Relaxed structures from a DFT study of Mo on Se's site beside a vacancy of Se in the same plane in free-standing monolayer 2H-MoSe2

They can include metastable forms and reference structures, such as a clean host or a free molecule. Learned potentials proposed many of the starting structures, and made any amorphous part.

A slab (Mo37Se70, charge +1, net moment 1 μB), relaxed in r2SCAN+rVV10:
107
Lattice="19.822 0 0 -9.911 17.1663 0 0 0 19" pbc="T T F"
Se 1.665 4.878 7.582
Se 0.084 1.878 7.762
Se 8.18 16.166 7.839
Se 3.295 1.903 7.904
Se 16.578 1.926 7.923
Se -1.611 4.742 7.918
Se 4.982 4.79 7.882
Se -3.308 7.633 7.944
Se -0.024 7.629 7.873
Se 3.328 7.652 7.863
Se -8.196 16.162 7.921
Se 6.6 1.923 7.995
Se 9.918 1.919 8.02
Se 13.243 1.927 8.008
Se 8.28 4.77 7.998
Se 11.581 4.769 8.019
Se 14.876 4.763 7.954
Se 6.631 7.634 7.967
Se 9.935 7.621 8.013
Se 13.231 7.617 8.023
Se -4.956 10.485 8.026
Se -1.669 10.491 7.998
Se 1.635 10.507 7.953
Se 4.956 10.493 7.962
Se 8.274 10.481 7.993
Se 11.582 10.476 8.021
Se -6.609 13.337 8.034
Se 6.591 13.33 7.965
Se 9.932 13.332 7.982
Se -3.323 13.358 8.034
Se -0.024 13.366 8.007
Se 3.283 13.357 7.98
Se -4.968 16.218 8.023
Se -1.671 16.227 8.029
Se 1.634 16.227 8.007
Se 4.927 16.218 7.963
Mo 1.633 3.127 9.367
Mo 0.158 5.601 9.425
Mo 3.227 5.691 9.425
Mo 9.889 17.107 9.441
Mo -1.407 2.796 9.505
Mo 1.645 8.535 9.543
Mo 3.261 0.021 9.648
Mo 13.223 0.009 9.648
Mo 16.545 0.012 9.568
Mo 4.881 2.914 9.574
Mo 14.952 2.875 9.631
Mo -3.272 5.713 9.551
Mo 6.587 5.727 9.616
Mo -1.641 8.533 9.61
Mo 4.946 8.565 9.597
Mo -0.004 11.434 9.64
Mo 3.296 11.431 9.622
Mo 6.602 11.433 9.633
Mo 4.953 14.308 9.623
Mo 8.257 14.308 9.592
Mo 6.571 0.028 9.673
Mo 9.902 0.014 9.676
Mo 8.246 2.875 9.664
Mo 11.584 2.867 9.674
Mo 9.919 5.719 9.673
Mo 13.254 5.703 9.668
Mo -4.926 8.564 9.667
Mo 8.264 8.575 9.651
Mo 11.576 8.572 9.681
Mo -3.306 11.436 9.68
Mo 9.916 11.438 9.659
Mo 13.218 11.434 9.692
Mo -4.976 14.323 9.693
Mo -1.668 14.314 9.682
Mo 1.643 14.309 9.655
Mo 11.54 14.321 9.657
Mo 0.637 1.65 11.136
Se 16.724 1.944 11.204
Se 4.809 4.81 11.193
Se 0.042 7.445 11.158
Se 3.24 7.521 11.179
Se 8.276 16.264 11.211
Se 9.91 1.925 11.327
Se 13.286 1.92 11.3
Se 3.127 2.039 11.258
Se 6.528 1.97 11.286
Se 8.225 4.784 11.31
Se 11.59 4.768 11.331
Se 14.989 4.755 11.289
Se -3.234 7.546 11.283
Se 6.579 7.624 11.281
Se 9.908 7.625 11.329
Se 13.247 7.608 11.327
Se -1.629 10.435 11.296
Se 1.651 10.419 11.254
Se -4.939 10.464 11.34
Se 4.936 10.46 11.275
Se 8.246 10.486 11.305
Se 11.557 10.482 11.338
Se -3.313 13.35 11.341
Se 0.001 13.336 11.314
Se 3.308 13.339 11.288
Se -6.637 13.361 11.335
Se 6.611 13.361 11.273
Se 9.875 13.361 11.293
Se -1.674 16.236 11.33
Se 1.662 16.219 11.316
Se 4.995 16.233 11.265
Se -8.322 16.303 11.326
Se -4.994 16.257 11.331
Se -0.208 4.031 11.418

A slab (Mo37Se70, charge +1, net moment 3 μB), relaxed in r2SCAN+rVV10:
107
Lattice="19.822 0 0 -9.911 17.1663 0 0 0 19" pbc="T T F"
Se 1.668 4.875 7.628
Se 0.036 1.884 7.697
Se -1.659 4.736 7.798
Se 5.016 4.764 7.825
Se -0.014 7.614 7.839
Se 3.321 7.675 7.825
Se 8.175 16.181 7.804
Se 3.309 1.908 7.858
Se 16.561 1.932 7.882
Se 14.834 4.748 7.867
Se 8.283 4.764 7.947
Se -3.316 7.648 7.854
Se 6.626 7.634 7.922
Se 13.216 7.621 7.948
Se -1.661 10.491 7.941
Se 1.64 10.495 7.924
Se 4.956 10.502 7.928
Se 8.264 10.488 7.946
Se 6.595 13.343 7.933
Se 9.923 13.342 7.93
Se -8.189 16.172 7.864
Se 4.931 16.221 7.932
Se 6.609 1.915 7.95
Se 9.918 1.909 7.971
Se 13.23 1.915 7.956
Se 11.565 4.762 7.957
Se 9.923 7.622 7.954
Se -4.959 10.492 7.956
Se 11.572 10.483 7.96
Se -6.608 13.34 7.97
Se -3.315 13.357 7.979
Se -0.014 13.36 7.966
Se 3.289 13.356 7.95
Se -4.958 16.219 7.97
Se -1.661 16.22 7.981
Se 1.639 16.22 7.969
Mo 1.581 3.035 9.333
Mo 0.03 5.545 9.376
Mo 3.312 5.7 9.376
Mo 16.508 5.714 9.444
Mo 9.901 17.125 9.383
Mo 16.546 0.029 9.536
Mo -1.43 2.846 9.451
Mo 4.9 2.911 9.534
Mo -1.647 8.526 9.542
Mo 1.639 8.527 9.52
Mo 3.274 0.027 9.596
Mo 6.582 0.018 9.626
Mo 9.906 0.01 9.634
Mo 13.223 0.011 9.61
Mo 8.254 2.871 9.616
Mo 11.58 2.866 9.622
Mo 14.931 2.88 9.572
Mo 6.595 5.718 9.568
Mo 9.917 5.72 9.617
Mo 13.24 5.706 9.594
Mo -4.934 8.564 9.587
Mo 4.946 8.572 9.556
Mo 8.263 8.578 9.6
Mo 11.57 8.575 9.615
Mo -3.308 11.43 9.617
Mo -0.005 11.428 9.6
Mo 3.298 11.431 9.591
Mo 6.605 11.443 9.597
Mo 9.912 11.445 9.606
Mo 13.216 11.435 9.626
Mo -4.975 14.319 9.634
Mo -1.663 14.308 9.634
Mo 1.646 14.306 9.621
Mo 4.957 14.314 9.594
Mo 8.265 14.328 9.556
Mo 11.543 14.321 9.597
Mo 0.655 1.614 11.135
Se 0.006 7.416 11.105
Se 3.255 7.518 11.143
Se 3.159 2.013 11.233
Se 6.544 1.958 11.241
Se 16.716 1.984 11.157
Se 4.843 4.801 11.172
Se 14.976 4.769 11.214
Se -3.249 7.53 11.197
Se 6.583 7.622 11.231
Se -1.639 10.42 11.238
Se 1.644 10.417 11.222
Se 4.943 10.462 11.24
Se 6.622 13.373 11.239
Se 9.885 13.366 11.243
Se 4.997 16.244 11.232
Se 8.293 16.299 11.17
Se 9.914 1.924 11.282
Se 13.279 1.928 11.253
Se 8.234 4.783 11.261
Se 11.59 4.773 11.272
Se 9.91 7.628 11.272
Se 13.243 7.611 11.255
Se -4.944 10.455 11.27
Se 8.251 10.487 11.259
Se 11.558 10.482 11.275
Se -3.315 13.339 11.284
Se -0.001 13.329 11.274
Se 3.311 13.34 11.257
Se -6.636 13.356 11.274
Se -4.987 16.246 11.277
Se -1.668 16.227 11.287
Se 1.663 16.219 11.278
Se -8.305 16.288 11.268
Se -0.076 3.986 11.372

A slab (Mo37Se70, charge +2, net moment 2 μB), relaxed in HSE06:
107
Lattice="19.6876 0 0 -9.8438 17.05 0 0 0 19" pbc="T T F"
Se 0.037 1.844 7.67
Se 1.639 4.823 7.666
Se -1.641 4.701 7.824
Se 4.972 4.732 7.843
Se -0.005 7.582 7.827
Se 3.297 7.624 7.833
Se 8.122 16.06 7.797
Se 3.294 1.891 7.859
Se 16.451 1.912 7.871
Se 14.778 4.756 7.916
Se -3.301 7.551 7.901
Se 6.583 7.58 7.927
Se 1.632 10.435 7.919
Se 4.926 10.432 7.922
Se 8.211 10.412 7.946
Se 6.555 13.25 7.928
Se 9.858 13.242 7.926
Se 3.268 13.268 7.943
Se -8.129 16.051 7.854
Se 4.893 16.106 7.919
Se 6.563 1.909 7.962
Se 9.858 1.906 7.978
Se 13.157 1.92 7.967
Se 8.229 4.735 7.957
Se 11.502 4.739 7.976
Se 9.862 7.57 7.964
Se 13.134 7.566 7.973
Se -4.923 10.406 7.972
Se -1.653 10.41 7.952
Se 11.497 10.404 7.968
Se -6.562 13.242 7.973
Se -3.293 13.263 7.982
Se -0.014 13.272 7.962
Se -4.921 16.108 7.97
Se -1.648 16.115 7.982
Se 1.631 16.117 7.966
Mo 1.542 2.96 9.319
Mo -1.416 2.776 9.436
Mo 0.016 5.585 9.382
Mo 3.279 5.672 9.391
Mo 9.836 17.007 9.365
Mo 16.427 0.022 9.519
Mo 4.862 2.891 9.546
Mo -3.237 5.663 9.519
Mo -1.631 8.449 9.55
Mo 1.625 8.487 9.517
Mo 8.217 14.226 9.546
Mo 3.247 0.026 9.586
Mo 6.538 0.019 9.623
Mo 9.844 0.014 9.628
Mo 13.143 0.012 9.599
Mo 8.202 2.855 9.618
Mo 11.511 2.852 9.626
Mo 14.862 2.874 9.576
Mo 6.548 5.681 9.571
Mo 9.854 5.685 9.623
Mo 13.158 5.674 9.624
Mo -4.9 8.5 9.616
Mo 4.915 8.52 9.551
Mo 8.208 8.52 9.599
Mo 11.493 8.517 9.625
Mo -3.286 11.351 9.62
Mo 0 11.354 9.592
Mo 3.28 11.358 9.58
Mo 6.563 11.365 9.588
Mo 9.845 11.365 9.602
Mo 13.127 11.353 9.627
Mo -4.942 14.223 9.629
Mo -1.65 14.212 9.627
Mo 1.638 14.213 9.608
Mo 4.927 14.218 9.58
Mo 11.459 14.217 9.587
Mo 0.622 1.575 11.147
Se 0.024 7.402 11.123
Se 3.239 7.488 11.139
Se 8.237 16.188 11.15
Se 6.503 1.942 11.237
Se 13.206 1.917 11.241
Se 16.614 1.938 11.15
Se 3.124 1.994 11.214
Se 14.874 4.733 11.227
Se 4.81 4.775 11.172
Se -3.221 7.5 11.218
Se 6.537 7.574 11.224
Se -1.624 10.351 11.227
Se 1.64 10.363 11.212
Se 4.912 10.398 11.227
Se 8.194 10.417 11.249
Se 3.292 13.254 11.239
Se 6.579 13.282 11.221
Se 9.817 13.271 11.233
Se 4.964 16.128 11.215
Se 9.852 1.91 11.275
Se -0.108 3.954 11.334
Se 11.505 4.738 11.278
Se 8.177 4.753 11.257
Se 9.838 7.579 11.271
Se 13.144 7.567 11.274
Se -4.91 10.396 11.274
Se 11.477 10.416 11.273
Se 0.003 13.244 11.259
Se -6.593 13.267 11.262
Se -3.29 13.254 11.273
Se -4.955 16.137 11.265
Se -1.652 16.117 11.274
Se 1.659 16.112 11.261
Se -8.248 16.172 11.252

A slab (Mo37Se70, charge +2), relaxed in HSE06:
107
Lattice="19.6876 0 0 -9.8438 17.05 0 0 0 19" pbc="T T F"
Se 0.003 1.849 7.594
Se 1.687 4.812 7.661
Se 3.368 1.837 7.804
Se 16.382 1.855 7.866
Se -1.597 4.772 7.867
Se 4.974 4.76 7.898
Se -0.008 7.562 7.936
Se 3.34 7.586 7.894
Se 8.186 16.052 7.892
Se 6.582 1.899 8.018
Se 9.861 1.896 8.048
Se 13.135 1.899 8.015
Se 8.254 4.736 8.034
Se 14.83 4.752 8.05
Se 6.624 7.575 8.002
Se 1.64 10.419 7.985
Se 4.954 10.412 7.99
Se 8.254 10.405 8.038
Se -0.018 13.246 8.04
Se 3.271 13.24 7.997
Se 6.579 13.229 7.989
Se 9.891 13.237 8.024
Se -8.179 16.091 7.968
Se -4.908 16.074 8.037
Se -1.646 16.092 8.05
Se 1.622 16.093 8.022
Se 4.882 16.064 7.952
Se 11.536 4.74 8.073
Se -3.267 7.521 8.083
Se 9.903 7.569 8.069
Se 13.171 7.562 8.1
Se -4.908 10.387 8.11
Se -1.652 10.39 8.056
Se 11.529 10.399 8.089
Se -6.559 13.247 8.086
Se -3.291 13.236 8.084
Mo 1.585 2.885 9.221
Mo -1.494 2.781 9.374
Mo -0.037 0.14 9.482
Mo 0.149 5.558 9.453
Mo 3.248 5.64 9.451
Mo 6.579 17.017 9.542
Mo 3.25 0.062 9.606
Mo 14.841 2.823 9.63
Mo 4.834 2.883 9.564
Mo 6.562 5.677 9.642
Mo 1.669 8.462 9.574
Mo 4.943 8.498 9.621
Mo 3.297 11.337 9.641
Mo 4.931 14.191 9.629
Mo 8.23 14.208 9.618
Mo 3.297 17.037 9.645
Mo 6.542 0.013 9.683
Mo 8.204 2.849 9.686
Mo 11.517 2.831 9.699
Mo -3.148 5.584 9.685
Mo 9.874 5.675 9.715
Mo 13.191 5.66 9.735
Mo -1.597 8.458 9.68
Mo 8.234 8.513 9.691
Mo 11.522 8.507 9.746
Mo -3.264 11.339 9.74
Mo 0.013 11.333 9.677
Mo 6.585 11.351 9.659
Mo 9.871 11.365 9.708
Mo -4.933 14.218 9.726
Mo -1.643 14.201 9.71
Mo 1.646 14.19 9.669
Mo -8.221 14.256 9.69
Mo -0.001 17.047 9.691
Mo -4.879 8.482 9.76
Mo -6.548 11.361 9.753
Mo 0.292 2.149 11.117
Se 16.603 1.864 11.157
Se 3.022 2.06 11.187
Se 4.796 4.748 11.206
Se 0.109 7.395 11.201
Se 3.263 7.462 11.194
Se 8.233 16.175 11.194
Se 6.471 1.948 11.28
Se 9.849 1.892 11.342
Se 13.203 1.873 11.305
Se -1.115 4.414 11.299
Se 8.182 4.736 11.333
Se 14.884 4.662 11.333
Se 6.555 7.56 11.305
Se 1.672 10.337 11.276
Se -1.589 10.356 11.349
Se 4.929 10.383 11.291
Se 8.207 10.415 11.339
Se 0.022 13.233 11.333
Se 3.304 13.234 11.296
Se 6.583 13.271 11.284
Se 9.831 13.295 11.33
Se -1.654 16.117 11.344
Se 1.665 16.092 11.317
Se 4.968 16.099 11.255
Se -4.977 16.169 11.318
Se -8.286 16.296 11.278
Se 11.521 4.71 11.367
Se -3.182 7.476 11.355
Se 13.166 7.541 11.406
Se 9.854 7.563 11.374
Se -4.893 10.398 11.402
Se 11.491 10.417 11.391
Se -6.591 13.304 11.373
Se -3.277 13.261 11.374

A slab (Mo37Se70, charge +1, net moment 1 μB), relaxed in HSE06:
107
Lattice="19.6876 0 0 -9.8438 17.05 0 0 0 19" pbc="T T F"
Se 1.663 4.846 7.599
Se 0.088 1.868 7.782
Se 8.13 16.058 7.842
Se 3.265 1.892 7.918
Se 16.467 1.912 7.93
Se -1.597 4.705 7.917
Se 14.774 4.723 7.95
Se 4.948 4.76 7.886
Se -3.28 7.589 7.939
Se -0.023 7.578 7.875
Se 3.313 7.601 7.863
Se 1.627 10.438 7.949
Se -8.138 16.051 7.926
Se 6.553 1.911 7.996
Se 9.852 1.906 8.018
Se 13.156 1.912 8.009
Se 8.225 4.737 7.996
Se 11.503 4.735 8.014
Se 6.59 7.583 7.964
Se 9.871 7.569 8.007
Se 13.145 7.565 8.017
Se -4.919 10.417 8.02
Se -1.655 10.424 7.994
Se 4.926 10.423 7.958
Se 8.221 10.41 7.987
Se 11.508 10.405 8.016
Se -6.563 13.249 8.033
Se 6.549 13.24 7.961
Se 9.868 13.241 7.98
Se -3.299 13.27 8.032
Se -0.023 13.278 8.003
Se 3.263 13.269 7.976
Se -4.936 16.111 8.024
Se -1.66 16.12 8.027
Se 1.624 16.119 8.005
Se 4.897 16.109 7.963
Mo 1.615 3.119 9.379
Mo 0.159 5.57 9.42
Mo 3.215 5.663 9.427
Mo 9.828 16.988 9.446
Mo -1.401 2.773 9.509
Mo -3.252 5.678 9.538
Mo 1.64 8.48 9.535
Mo 3.24 0.017 9.65
Mo 13.134 0.007 9.64
Mo 16.434 0.009 9.564
Mo 4.849 2.899 9.572
Mo 14.852 2.851 9.628
Mo 6.545 5.691 9.608
Mo -1.624 8.482 9.603
Mo 4.918 8.51 9.588
Mo 8.212 8.518 9.639
Mo -0.002 11.36 9.63
Mo 3.277 11.355 9.61
Mo 6.561 11.356 9.621
Mo 9.852 11.359 9.647
Mo 1.634 14.213 9.644
Mo 4.922 14.21 9.613
Mo 8.204 14.208 9.584
Mo 6.526 0.028 9.667
Mo 9.836 0.015 9.667
Mo 11.506 2.848 9.664
Mo 8.191 2.856 9.655
Mo 9.854 5.681 9.662
Mo 13.165 5.663 9.655
Mo -4.889 8.508 9.653
Mo 11.501 8.514 9.667
Mo -6.557 11.356 9.68
Mo -3.282 11.361 9.669
Mo -4.94 14.228 9.685
Mo -1.655 14.218 9.672
Mo 11.463 14.222 9.651
Mo 0.64 1.623 11.141
Se 0.046 7.406 11.144
Se 16.605 1.922 11.198
Se 3.115 2.019 11.247
Se 4.785 4.782 11.183
Se 3.224 7.483 11.168
Se 1.643 10.352 11.236
Se 8.219 16.145 11.2
Se 9.845 1.913 11.311
Se 13.194 1.905 11.286
Se 6.488 1.958 11.272
Se 11.514 4.737 11.313
Se 14.885 4.726 11.273
Se 8.174 4.753 11.293
Se -3.211 7.5 11.266
Se 6.541 7.576 11.265
Se 9.845 7.574 11.309
Se 13.161 7.557 11.306
Se -4.903 10.392 11.321
Se -1.615 10.371 11.279
Se 4.907 10.392 11.257
Se 8.193 10.415 11.286
Se 11.482 10.409 11.319
Se 0.004 13.248 11.297
Se 3.288 13.249 11.27
Se -6.589 13.267 11.32
Se -3.287 13.26 11.325
Se 6.568 13.268 11.256
Se 9.808 13.265 11.278
Se -4.955 16.143 11.321
Se -1.66 16.127 11.315
Se 1.652 16.109 11.3
Se 4.961 16.119 11.25
Se -8.259 16.182 11.323
Se -0.207 4.003 11.401

A slab (Mo37Se70, net moment 2 μB), relaxed in HSE06:
107
Lattice="19.6876 0 0 -9.8438 17.05 0 0 0 19" pbc="T T F"
Se 0.012 1.859 7.641
Se -1.654 4.811 7.655
Se 16.357 1.853 7.802
Se 1.626 4.81 7.829
Se 3.322 1.862 7.865
Se 14.748 4.742 7.898
Se -3.311 7.618 7.866
Se 0.016 7.597 7.896
Se -8.199 16.084 7.911
Se 8.205 16.083 7.924
Se 6.571 1.907 8.009
Se 9.854 1.907 8.039
Se 13.142 1.909 8.011
Se 11.472 4.736 8.024
Se 4.893 4.753 8.017
Se 3.287 7.554 8.03
Se 9.822 7.57 8.046
Se 13.1 7.575 7.989
Se -4.936 10.435 7.975
Se 1.658 10.416 8.013
Se 8.188 10.402 8.048
Se 11.468 10.411 8.016
Se -1.631 10.455 7.957
Se 6.562 13.245 8.027
Se 9.834 13.239 7.994
Se -6.567 13.257 7.984
Se -3.268 13.271 7.987
Se 0.021 13.274 8.014
Se 3.292 13.254 8.038
Se -4.888 16.089 7.958
Se -1.617 16.114 8.014
Se 1.657 16.112 8.029
Se 4.923 16.091 7.998
Se 8.187 4.741 8.053
Se 6.547 7.569 8.06
Se 4.921 10.401 8.056
Mo -1.549 2.907 9.236
Mo 1.528 2.847 9.359
Mo -0.114 5.618 9.429
Mo -3.209 5.682 9.424
Mo 0 0.111 9.491
Mo -1.651 8.506 9.544
Mo 6.557 0.002 9.642
Mo 16.464 0.033 9.571
Mo 4.871 2.84 9.614
Mo 14.88 2.873 9.568
Mo 3.192 5.629 9.64
Mo 13.16 5.679 9.627
Mo -4.914 8.517 9.598
Mo 1.617 8.489 9.634
Mo -6.565 11.369 9.644
Mo -3.281 11.365 9.622
Mo 0.001 11.36 9.644
Mo -4.922 14.212 9.627
Mo 8.223 14.229 9.635
Mo 11.468 14.224 9.613
Mo -6.575 17.038 9.555
Mo 9.859 0.008 9.679
Mo 13.162 0.016 9.659
Mo 8.195 2.841 9.686
Mo 11.514 2.853 9.677
Mo 6.526 5.672 9.7
Mo 9.846 5.68 9.696
Mo 4.901 8.502 9.706
Mo 8.192 8.514 9.708
Mo 11.484 8.519 9.669
Mo 3.277 11.356 9.69
Mo 6.562 11.365 9.698
Mo 9.841 11.366 9.674
Mo -1.635 14.211 9.654
Mo 1.654 14.215 9.678
Mo 4.941 14.219 9.673
Se 3.088 1.897 11.143
Se 16.731 2.016 11.158
Mo -0.216 2.378 11.211
Se 1.282 4.566 11.21
Se 14.946 4.755 11.19
Se -0.09 7.445 11.172
Se -3.228 7.487 11.179
Se -1.65 10.369 11.249
Se -8.257 16.2 11.201
Se 8.283 16.22 11.222
Se 6.501 1.893 11.294
Se 9.863 1.902 11.328
Se 13.245 1.941 11.27
Se 4.831 4.693 11.303
Se 8.189 4.727 11.342
Se 11.54 4.744 11.319
Se 3.21 7.515 11.309
Se 9.858 7.575 11.343
Se 13.168 7.567 11.282
Se -4.908 10.398 11.271
Se 1.609 10.377 11.305
Se 4.91 10.412 11.348
Se 8.209 10.425 11.345
Se 11.499 10.423 11.313
Se -6.576 13.287 11.276
Se -3.29 13.253 11.283
Se -0.002 13.251 11.306
Se 3.295 13.269 11.329
Se 6.595 13.297 11.319
Se 9.855 13.294 11.295
Se -4.961 16.118 11.258
Se -1.649 16.106 11.306
Se 1.674 16.122 11.321
Se 5.001 16.158 11.278
Se 6.54 7.559 11.359

A slab (Mo37Se70), relaxed in HSE06:
107
Lattice="19.6876 0 0 -9.8438 17.05 0 0 0 19" pbc="T T F"
Se 0.055 1.823 7.617
Se -1.656 4.824 7.724
Se 16.31 1.837 7.785
Se 3.362 1.838 7.875
Se 14.736 4.75 7.914
Se 1.604 4.77 7.887
Se -3.315 7.644 7.903
Se 0.011 7.618 7.934
Se 8.217 16.081 7.948
Se 6.589 1.897 8.026
Se 13.13 1.908 8.021
Se 4.898 4.75 8.029
Se 11.467 4.74 8.041
Se 13.097 7.584 8.021
Se -4.94 10.444 8.017
Se -1.635 10.457 8.002
Se 9.84 13.242 8.032
Se -6.569 13.26 8.026
Se -3.267 13.268 8.025
Se 0.021 13.267 8.047
Se -8.198 16.085 7.96
Se -4.876 16.076 7.986
Se -1.612 16.104 8.039
Se 1.653 16.103 8.048
Se 4.913 16.076 8.008
Se 9.855 1.902 8.055
Se 8.19 4.743 8.072
Se 3.276 7.544 8.065
Se 6.545 7.571 8.086
Se 9.822 7.576 8.073
Se 1.654 10.41 8.054
Se 4.919 10.396 8.088
Se 8.19 10.405 8.082
Se 11.468 10.418 8.055
Se 3.29 13.244 8.067
Se 6.568 13.242 8.058
Mo -1.534 2.832 9.211
Mo 1.566 2.764 9.394
Mo -0.003 0.149 9.518
Mo -3.236 5.712 9.455
Mo -0.139 5.683 9.488
Mo 16.457 0.023 9.572
Mo 4.891 2.835 9.628
Mo 14.863 2.876 9.574
Mo 13.15 5.678 9.648
Mo -4.918 8.525 9.637
Mo -1.653 8.516 9.596
Mo -6.55 17.04 9.583
Mo 9.862 0.006 9.7
Mo 13.159 0.013 9.671
Mo 8.204 2.839 9.704
Mo 11.509 2.853 9.692
Mo 3.201 5.606 9.656
Mo 6.527 5.668 9.719
Mo 9.844 5.681 9.717
Mo 1.607 8.483 9.676
Mo 4.897 8.496 9.735
Mo 8.19 8.515 9.736
Mo 11.48 8.523 9.702
Mo -6.568 11.375 9.686
Mo -3.284 11.369 9.665
Mo 0.001 11.362 9.685
Mo 3.278 11.351 9.723
Mo 6.561 11.363 9.73
Mo 9.839 11.371 9.711
Mo -4.919 14.212 9.666
Mo -1.631 14.209 9.688
Mo 1.655 14.212 9.706
Mo 4.939 14.216 9.696
Mo 8.228 14.235 9.666
Mo 11.469 14.228 9.656
Mo -3.277 17.046 9.667
Se 16.719 2.01 11.136
Mo -0.234 2.501 11.12
Se 3.142 1.888 11.176
Se 1.293 4.572 11.244
Se 14.931 4.754 11.213
Se -3.238 7.496 11.226
Se -8.253 16.223 11.227
Se 8.269 16.236 11.242
Se 6.517 1.891 11.313
Se 9.866 1.901 11.348
Se 13.24 1.939 11.28
Se 4.841 4.683 11.323
Se 11.534 4.741 11.34
Se -0.101 7.474 11.253
Se 3.21 7.492 11.335
Se 13.161 7.562 11.311
Se -4.913 10.402 11.313
Se -1.653 10.381 11.295
Se 1.613 10.375 11.343
Se -6.575 13.293 11.318
Se -3.286 13.258 11.323
Se 0.003 13.255 11.342
Se 6.593 13.3 11.346
Se 9.852 13.3 11.335
Se -4.947 16.118 11.292
Se -1.641 16.108 11.334
Se 1.678 16.124 11.342
Se 4.998 16.16 11.289
Se 8.19 4.724 11.361
Se 6.538 7.552 11.383
Se 9.854 7.572 11.371
Se 4.91 10.404 11.38
Se 8.206 10.423 11.378
Se 11.494 10.424 11.351
Se 3.297 13.269 11.357

A slab (Mo37Se70, charge -1, net moment 1 μB), relaxed in r2SCAN+rVV10:
107
Lattice="19.822 0 0 -9.911 17.1663 0 0 0 19" pbc="T T F"
Se 0.055 1.835 7.611
Se -1.672 4.845 7.65
Se 16.44 1.856 7.785
Se 3.373 1.859 7.863
Se 1.587 4.829 7.881
Se 14.866 4.79 7.922
Se -3.339 7.688 7.881
Se 0.007 7.665 7.91
Se -8.245 16.182 7.926
Se 8.264 16.177 7.915
Se 6.628 1.916 8.023
Se 13.229 1.926 8.016
Se 4.919 4.781 8.025
Se 11.554 4.771 8.04
Se 3.295 7.598 8.048
Se 13.191 7.63 8.01
Se -4.97 10.51 7.998
Se -1.645 10.543 7.97
Se 1.664 10.483 8.034
Se 11.549 10.48 8.04
Se -6.607 13.345 8.003
Se 6.603 13.327 8.039
Se 9.906 13.324 8.01
Se -3.289 13.366 8.006
Se 0.022 13.369 8.03
Se -4.912 16.193 7.972
Se -1.623 16.224 8.03
Se 1.668 16.222 8.041
Se 4.951 16.194 8
Se 9.925 1.92 8.055
Se 8.243 4.773 8.072
Se 6.585 7.616 8.082
Se 9.89 7.62 8.069
Se 4.948 10.465 8.075
Se 8.243 10.468 8.069
Se 3.311 13.339 8.052
Mo -1.523 2.888 9.199
Mo 1.562 2.808 9.373
Mo -3.182 5.763 9.441
Mo -0.002 0.101 9.494
Mo -0.214 5.724 9.474
Mo 16.582 0.021 9.567
Mo 4.911 2.852 9.628
Mo 14.977 2.893 9.574
Mo 3.207 5.657 9.65
Mo 13.25 5.72 9.648
Mo -4.946 8.58 9.626
Mo -1.668 8.59 9.565
Mo -3.303 11.452 9.648
Mo 8.277 14.323 9.648
Mo 11.552 14.318 9.636
Mo -6.605 17.155 9.572
Mo 6.609 -0.002 9.665
Mo 9.93 0.008 9.701
Mo 13.252 0.018 9.672
Mo 8.256 2.858 9.71
Mo 11.596 2.872 9.697
Mo 6.564 5.702 9.723
Mo 9.914 5.715 9.722
Mo 1.615 8.544 9.661
Mo 4.923 8.554 9.731
Mo 8.244 8.569 9.735
Mo 11.564 8.577 9.699
Mo -6.608 11.449 9.673
Mo -0.002 11.446 9.669
Mo 3.295 11.432 9.714
Mo 6.601 11.437 9.722
Mo 9.907 11.442 9.7
Mo -4.952 14.31 9.654
Mo -1.643 14.312 9.679
Mo 1.666 14.314 9.7
Mo 4.971 14.313 9.689
Se 16.858 2.031 11.136
Se 3.127 1.905 11.172
Mo -0.241 2.458 11.15
Se 1.24 4.598 11.223
Se 15.078 4.798 11.199
Se -0.121 7.526 11.239
Se -3.235 7.551 11.225
Se -8.317 16.321 11.219
Se 8.341 16.334 11.234
Se 6.55 1.904 11.321
Se 13.345 1.956 11.291
Se 4.851 4.716 11.328
Se 3.218 7.547 11.336
Se 13.261 7.615 11.315
Se 1.616 10.447 11.336
Se -4.939 10.472 11.306
Se -1.664 10.455 11.282
Se 11.576 10.495 11.348
Se 0.001 13.347 11.338
Se -6.619 13.381 11.311
Se -3.309 13.35 11.317
Se 6.638 13.389 11.342
Se 9.919 13.389 11.322
Se -4.991 16.229 11.289
Se -1.655 16.219 11.338
Se 1.693 16.236 11.347
Se 5.044 16.272 11.291
Se 9.936 1.915 11.358
Se 8.242 4.756 11.372
Se 11.625 4.773 11.35
Se 6.575 7.603 11.389
Se 9.923 7.623 11.377
Se 4.936 10.477 11.379
Se 8.261 10.495 11.376
Se 3.318 13.361 11.357
